Relaxed structures: bilayer ZrGeTe4

The layers stand free in vacuum.

One layer alone (2 Ge, 8 Te and 2 Zr atoms), relaxed in r2SCAN+rVV10:
12
Lattice="4.0009 0 0 0 11.0537 0 0 0 30.24" pbc="T T F"
Te 0 5.869 15.463
Te 0 3.455 16.736
Te 2 8.556 17.064
Zr 2 5.508 17.617
Te 2 0.848 18.74
Ge 0 8.934 18.817
Ge 2 3.408 19.556
Te 0 6.375 19.633
Zr 0 11.035 20.756
Te 0 3.029 21.31
Te 2 8.982 21.637
Te 2 0.343 22.91
